Relaxed structures from a DFT study of the etch step PF3(g) → F (on 1 In and 1 Zn) + PF2 (on 1 O) (PF3 breaking its P-F bond) on bare amorphous InGaZnO4

They can include metastable forms, forms that only their symmetry keeps from distorting, and reference structures, such as a clean host or a free molecule. Many lattices were held, and may come from another functional. Learned potentials proposed many of the starting structures, and made any amorphous part.

A slab (3 F, 12 Ga, 6 H, 12 In, 51 O, 1 P and 12 Zn atoms), relaxed in r2SCAN+rVV10 with the first 49 atoms held:
97
Lattice="10.829 0 0 0.3179 10.7511 0 0 0 27.5" pbc="T T F"
H 6.159 1.301 6.038
H 9.985 6.903 6
O 6.706 1.677 6.732
H 1.831 8.44 6.737
O 10.09 6.826 6.95
O 8.868 9.608 7.05
H 6.772 5.285 7.134
O 2.513 8.651 7.381
H 3.297 10.146 7.561
Zn 3.717 7.121 7.902
Zn 6.086 3.032 8.03
O 6.423 4.947 7.963
O 2.601 5.678 8.016
In 7.698 0.346 8.124
Zn 0.766 6.134 8.088
Ga 9.493 8.29 8.071
O 3.888 10.652 8.162
O 5.386 7.717 8.442
O 4.489 2.702 9.114
O 0.259 7.92 9.051
O 1.716 3.176 9.243
Zn 1.709 9.127 9.236
Ga 4.83 9.322 9.173
O 7.258 2.042 9.269
In 2.622 1.39 9.402
H 9.552 5.044 9.396
O 10.501 5.272 9.447
O 6.345 10.305 9.376
O 8.415 7.617 9.45
In 3.377 4.463 9.578
In 6.727 6.307 9.645
O 9.246 10.389 9.787
O 0.994 0.127 9.881
O 3.435 8.629 10.243
In 5.629 1.426 10.6
O 8.09 4.944 10.619
O 4.987 5.459 10.582
Ga 10.218 0.599 10.681
O 9.913 2.411 10.734
Zn 8.079 2.971 10.749
In 10.23 7.105 10.838
In 7.68 9.351 10.783
In 0.573 3.853 10.89
O 3.678 0.929 11.12
O 2.184 5.177 11.183
Zn 4.381 7.154 11.381
O 6.287 7.765 11.385
O 6.467 2.804 11.964
Zn 2.419 8.977 11.968
O 6.564 0.063 12.014
O 0.615 8.402 12.005
O 10.438 5.526 12.202
O 8.831 8.286 12.184
Zn 5.689 4.555 12.296
O 1.509 2.469 12.393
Ga 8.69 5.014 12.426
O 9.987 0.278 12.537
Ga 2.922 1.263 12.813
O 3.239 7.315 12.925
Ga 7.121 7.532 13.129
Ga 10.211 9.235 13.1
In 2.362 5.398 13.232
O 7.142 5.672 13.175
O 9.004 3.417 13.29
O 2.89 10.242 13.301
In 10.657 2.053 13.597
O 4.256 4.572 13.612
In 6.395 1.176 13.685
O 4.351 1.684 13.918
O 5.797 8.419 14.247
Zn 3.9 8.51 14.347
O 8.374 7.848 14.564
O 1.209 4.696 14.826
O 1.415 1.499 14.949
O 6.535 2.894 14.95
Ga 4.693 3.295 14.873
O 10.691 9.589 14.896
Ga 8.275 3.391 15.036
Zn 1.881 10.404 15.023
O 7.488 10.649 15.252
O 9.418 1.961 15.351
Zn 9.044 0.135 15.483
Ga 7.043 8.893 15.551
O 2.53 8.739 15.689
O 8.857 4.957 15.836
Zn 0.847 8.043 15.866
Ga 8.596 6.818 16.111
In 1.947 3.039 16.217
Ga 10.741 5.031 16.167
O 3.888 3.341 16.463
O 10.46 6.84 16.51
O 7.404 7.855 17.012
O 0.463 3.802 17.36
F 10.797 1.124 17.764
F 8.891 2.566 18.079
P 10.174 2.108 18.878
F 9.436 0.928 19.647

A slab (3 F, 12 Ga, 6 H, 12 In, 51 O, 1 P and 12 Zn atoms), relaxed in r2SCAN+rVV10 with the first 49 atoms held:
97
Lattice="10.829 0 0 0.3179 10.7511 0 0 0 27.5" pbc="T T F"
H 6.159 1.301 6.038
H 9.985 6.903 6
O 6.706 1.677 6.732
H 1.831 8.44 6.737
O 10.09 6.826 6.95
O 8.868 9.608 7.05
H 6.772 5.285 7.134
O 2.513 8.651 7.381
H 3.297 10.146 7.561
Zn 3.717 7.121 7.902
Zn 6.086 3.032 8.03
O 6.423 4.947 7.963
O 2.601 5.678 8.016
In 7.698 0.346 8.124
Zn 0.766 6.134 8.088
Ga 9.493 8.29 8.071
O 3.888 10.652 8.162
O 5.386 7.717 8.442
O 4.489 2.702 9.114
O 0.259 7.92 9.051
O 1.716 3.176 9.243
Zn 1.709 9.127 9.236
Ga 4.83 9.322 9.173
O 7.258 2.042 9.269
In 2.622 1.39 9.402
H 9.552 5.044 9.396
O 10.501 5.272 9.447
O 6.345 10.305 9.376
O 8.415 7.617 9.45
In 3.377 4.463 9.578
In 6.727 6.307 9.645
O 9.246 10.389 9.787
O 0.994 0.127 9.881
O 3.435 8.629 10.243
In 5.629 1.426 10.6
O 8.09 4.944 10.619
O 4.987 5.459 10.582
Ga 10.218 0.599 10.681
O 9.913 2.411 10.734
Zn 8.079 2.971 10.749
In 10.23 7.105 10.838
In 7.68 9.351 10.783
In 0.573 3.853 10.89
O 3.678 0.929 11.12
O 2.184 5.177 11.183
Zn 4.381 7.154 11.381
O 6.287 7.765 11.385
O 6.467 2.804 11.964
Zn 2.419 8.977 11.968
O 6.573 0.065 12.011
O 0.622 8.392 12.008
O 1.521 2.438 12.226
O 10.432 5.524 12.216
O 8.836 8.294 12.183
Zn 5.713 4.561 12.278
Ga 8.689 5.004 12.422
O 9.967 0.267 12.536
Ga 2.901 1.232 12.861
O 3.261 7.287 12.94
Ga 7.155 7.527 13.122
Ga 10.232 9.224 13.118
In 2.441 5.354 13.221
O 7.158 5.669 13.185
O 8.997 3.39 13.279
O 3.012 10.163 13.317
In 10.69 2.074 13.477
O 4.325 4.573 13.63
In 6.403 1.167 13.681
O 4.378 1.692 13.945
O 5.885 8.421 14.27
Zn 3.969 8.555 14.3
O 8.465 7.802 14.55
O 1.583 1.467 14.562
O 1.262 4.455 14.737
Ga 4.736 3.302 14.897
O 10.761 9.586 14.902
O 6.585 2.864 15
Ga 8.332 3.344 15.038
Zn 2.004 10.439 15.195
O 7.606 10.65 15.215
Zn 9.156 0.178 15.445
O 9.598 2.007 15.381
Ga 7.169 8.889 15.539
O 2.646 8.719 15.716
O 8.957 4.918 15.818
Zn 0.954 8.063 15.83
Ga 10.84 5.012 15.916
Ga 8.717 6.804 16.105
In 2.048 2.628 16.196
O 3.849 3.417 16.448
O 10.608 6.774 16.405
O 7.57 7.877 17.018
F 1.574 0.817 17.097
O 0.549 3.798 17.297
F 9.312 2.797 18.178
P 10.653 3.465 18.698
F 10.032 4.906 18.944

A slab (3 F, 12 Ga, 6 H, 12 In, 51 O, 1 P and 12 Zn atoms), relaxed in r2SCAN+rVV10 with the first 49 atoms held:
97
Lattice="10.829 0 0 0.3179 10.7511 0 0 0 27.5" pbc="T T F"
H 6.159 1.301 6.038
H 9.985 6.903 6
O 6.706 1.677 6.732
H 1.831 8.44 6.737
O 10.09 6.826 6.95
O 8.868 9.608 7.05
H 6.772 5.285 7.134
O 2.513 8.651 7.381
H 3.297 10.146 7.561
Zn 3.717 7.121 7.902
Zn 6.086 3.032 8.03
O 6.423 4.947 7.963
O 2.601 5.678 8.016
In 7.698 0.346 8.124
Zn 0.766 6.134 8.088
Ga 9.493 8.29 8.071
O 3.888 10.652 8.162
O 5.386 7.717 8.442
O 4.489 2.702 9.114
O 0.259 7.92 9.051
O 1.716 3.176 9.243
Zn 1.709 9.127 9.236
Ga 4.83 9.322 9.173
O 7.258 2.042 9.269
In 2.622 1.39 9.402
H 9.552 5.044 9.396
O 10.501 5.272 9.447
O 6.345 10.305 9.376
O 8.415 7.617 9.45
In 3.377 4.463 9.578
In 6.727 6.307 9.645
O 9.246 10.389 9.787
O 0.994 0.127 9.881
O 3.435 8.629 10.243
In 5.629 1.426 10.6
O 8.09 4.944 10.619
O 4.987 5.459 10.582
Ga 10.218 0.599 10.681
O 9.913 2.411 10.734
Zn 8.079 2.971 10.749
In 10.23 7.105 10.838
In 7.68 9.351 10.783
In 0.573 3.853 10.89
O 3.678 0.929 11.12
O 2.184 5.177 11.183
Zn 4.381 7.154 11.381
O 6.287 7.765 11.385
O 6.467 2.804 11.964
Zn 2.419 8.977 11.968
O 6.561 0.061 12.014
O 0.616 8.405 11.992
O 10.44 5.524 12.204
O 8.832 8.282 12.184
Zn 5.698 4.563 12.296
O 1.498 2.476 12.397
Ga 8.694 5.008 12.429
O 9.981 0.278 12.54
Ga 2.904 1.264 12.791
O 3.232 7.317 12.919
Ga 7.122 7.539 13.145
Ga 10.213 9.229 13.092
In 2.356 5.402 13.231
O 7.151 5.674 13.179
O 9.013 3.408 13.298
O 2.88 10.253 13.298
In 10.657 2.044 13.613
O 4.276 4.629 13.649
In 6.389 1.163 13.689
O 4.351 1.734 13.839
O 5.789 8.406 14.259
Zn 3.904 8.474 14.364
O 8.357 7.869 14.579
Ga 4.706 3.304 14.838
O 1.251 4.696 14.846
O 10.705 9.577 14.883
O 1.392 1.497 14.968
O 6.543 2.89 14.953
Ga 8.29 3.384 15.041
Zn 1.886 10.398 15.023
O 7.487 10.628 15.245
Zn 9.036 0.103 15.422
O 9.412 1.941 15.389
Ga 6.982 8.882 15.615
O 2.53 8.724 15.677
O 8.88 4.946 15.836
Zn 0.859 8.017 15.85
Ga 8.604 6.811 16.097
Ga 10.769 5.028 16.196
In 1.939 3.019 16.256
O 3.935 3.121 16.457
O 10.463 6.839 16.501
P 4.698 0.772 16.826
O 7.407 7.806 17.028
F 5.308 9.911 17.011
F 3.149 0.61 17.212
O 0.516 3.841 17.397
F 5.208 1.185 18.241

A slab (3 F, 12 Ga, 6 H, 12 In, 51 O, 1 P and 12 Zn atoms), relaxed in r2SCAN+rVV10 with the first 49 atoms held:
97
Lattice="10.829 0 0 0.3179 10.7511 0 0 0 27.5" pbc="T T F"
H 6.159 1.301 6.038
H 9.985 6.903 6
O 6.706 1.677 6.732
H 1.831 8.44 6.737
O 10.09 6.826 6.95
O 8.868 9.608 7.05
H 6.772 5.285 7.134
O 2.513 8.651 7.381
H 3.297 10.146 7.561
Zn 3.717 7.121 7.902
Zn 6.086 3.032 8.03
O 6.423 4.947 7.963
O 2.601 5.678 8.016
In 7.698 0.346 8.124
Zn 0.766 6.134 8.088
Ga 9.493 8.29 8.071
O 3.888 10.652 8.162
O 5.386 7.717 8.442
O 4.489 2.702 9.114
O 0.259 7.92 9.051
O 1.716 3.176 9.243
Zn 1.709 9.127 9.236
Ga 4.83 9.322 9.173
O 7.258 2.042 9.269
In 2.622 1.39 9.402
H 9.552 5.044 9.396
O 10.501 5.272 9.447
O 6.345 10.305 9.376
O 8.415 7.617 9.45
In 3.377 4.463 9.578
In 6.727 6.307 9.645
O 9.246 10.389 9.787
O 0.994 0.127 9.881
O 3.435 8.629 10.243
In 5.629 1.426 10.6
O 8.09 4.944 10.619
O 4.987 5.459 10.582
Ga 10.218 0.599 10.681
O 9.913 2.411 10.734
Zn 8.079 2.971 10.749
In 10.23 7.105 10.838
In 7.68 9.351 10.783
In 0.573 3.853 10.89
O 3.678 0.929 11.12
O 2.184 5.177 11.183
Zn 4.381 7.154 11.381
O 6.287 7.765 11.385
O 6.467 2.804 11.964
Zn 2.419 8.977 11.968
O 6.563 0.063 12.02
O 0.612 8.41 11.981
O 10.436 5.528 12.201
O 8.828 8.289 12.196
Zn 5.7 4.558 12.277
O 1.502 2.491 12.436
Ga 8.693 5.004 12.432
O 9.988 0.292 12.542
Ga 2.91 1.27 12.799
O 3.218 7.304 12.913
Ga 7.114 7.535 13.127
Ga 10.223 9.246 13.08
In 2.335 5.385 13.232
O 7.145 5.672 13.178
O 9.022 3.415 13.312
O 2.814 10.277 13.284
O 4.231 4.538 13.542
In 6.351 1.141 13.706
In 10.665 2.045 13.654
O 4.315 1.673 13.95
O 5.763 8.438 14.203
Zn 3.874 8.396 14.397
O 8.33 7.854 14.59
Ga 4.683 3.314 14.837
O 1.177 4.715 14.827
O 6.515 2.879 14.943
O 10.665 9.577 14.884
Ga 8.261 3.366 15.037
Zn 1.878 10.408 15.023
O 1.379 1.506 15.054
O 7.406 10.617 15.304
Zn 8.97 0.075 15.424
O 9.359 1.906 15.378
Ga 6.962 8.849 15.565
O 2.48 8.723 15.672
O 8.83 4.926 15.853
F 4.526 6.36 15.889
Zn 0.801 8.019 15.861
Ga 8.536 6.776 16.102
In 1.946 3.102 16.248
Ga 10.724 5.037 16.208
O 3.892 3.501 16.433
O 10.392 6.846 16.521
O 7.255 7.729 16.989
O 0.451 3.816 17.382
F 2.724 6.044 17.393
P 4.309 6.163 17.461
F 4.332 7.695 17.826

A slab (3 F, 12 Ga, 6 H, 12 In, 51 O, 1 P and 12 Zn atoms), relaxed in r2SCAN+rVV10 with the first 49 atoms held:
97
Lattice="10.829 0 0 0.3179 10.7511 0 0 0 27.5" pbc="T T F"
H 6.159 1.301 6.038
H 9.985 6.903 6
O 6.706 1.677 6.732
H 1.831 8.44 6.737
O 10.09 6.826 6.95
O 8.868 9.608 7.05
H 6.772 5.285 7.134
O 2.513 8.651 7.381
H 3.297 10.146 7.561
Zn 3.717 7.121 7.902
Zn 6.086 3.032 8.03
O 6.423 4.947 7.963
O 2.601 5.678 8.016
In 7.698 0.346 8.124
Zn 0.766 6.134 8.088
Ga 9.493 8.29 8.071
O 3.888 10.652 8.162
O 5.386 7.717 8.442
O 4.489 2.702 9.114
O 0.259 7.92 9.051
O 1.716 3.176 9.243
Zn 1.709 9.127 9.236
Ga 4.83 9.322 9.173
O 7.258 2.042 9.269
In 2.622 1.39 9.402
H 9.552 5.044 9.396
O 10.501 5.272 9.447
O 6.345 10.305 9.376
O 8.415 7.617 9.45
In 3.377 4.463 9.578
In 6.727 6.307 9.645
O 9.246 10.389 9.787
O 0.994 0.127 9.881
O 3.435 8.629 10.243
In 5.629 1.426 10.6
O 8.09 4.944 10.619
O 4.987 5.459 10.582
Ga 10.218 0.599 10.681
O 9.913 2.411 10.734
Zn 8.079 2.971 10.749
In 10.23 7.105 10.838
In 7.68 9.351 10.783
In 0.573 3.853 10.89
O 3.678 0.929 11.12
O 2.184 5.177 11.183
Zn 4.381 7.154 11.381
O 6.287 7.765 11.385
O 6.467 2.804 11.964
Zn 2.419 8.977 11.968
O 6.568 0.064 12.012
O 0.616 8.406 11.994
O 10.437 5.522 12.202
O 8.834 8.286 12.183
Zn 5.685 4.555 12.301
O 1.502 2.472 12.403
Ga 8.693 5 12.429
O 9.983 0.285 12.541
Ga 2.915 1.265 12.798
O 3.236 7.319 12.922
Ga 7.124 7.525 13.127
Ga 10.218 9.237 13.093
In 2.357 5.402 13.235
O 7.147 5.665 13.176
O 9.012 3.407 13.309
O 2.888 10.249 13.3
In 10.664 2.049 13.625
O 4.269 4.613 13.649
In 6.395 1.176 13.681
O 4.362 1.725 13.847
O 5.794 8.41 14.238
Zn 3.904 8.505 14.351
O 8.366 7.849 14.565
O 1.23 4.702 14.838
Ga 4.694 3.29 14.855
O 10.698 9.589 14.886
O 1.394 1.499 14.985
O 6.539 2.886 14.963
Zn 1.929 10.414 15.044
Ga 8.283 3.391 15.053
O 7.484 10.648 15.247
Zn 9.039 0.122 15.434
O 9.416 1.957 15.407
Ga 7.027 8.892 15.547
O 2.535 8.732 15.689
O 8.867 4.961 15.846
Zn 0.848 8.049 15.855
Ga 8.596 6.823 16.11
Ga 10.763 5.049 16.192
In 1.923 3.027 16.28
F 4.383 0.247 16.353
O 3.914 3.15 16.46
O 10.454 6.861 16.507
O 7.397 7.86 17.01
O 0.5 3.871 17.405
P 4.35 0.939 17.79
F 2.741 1.127 17.834
F 4.641 10.329 18.593
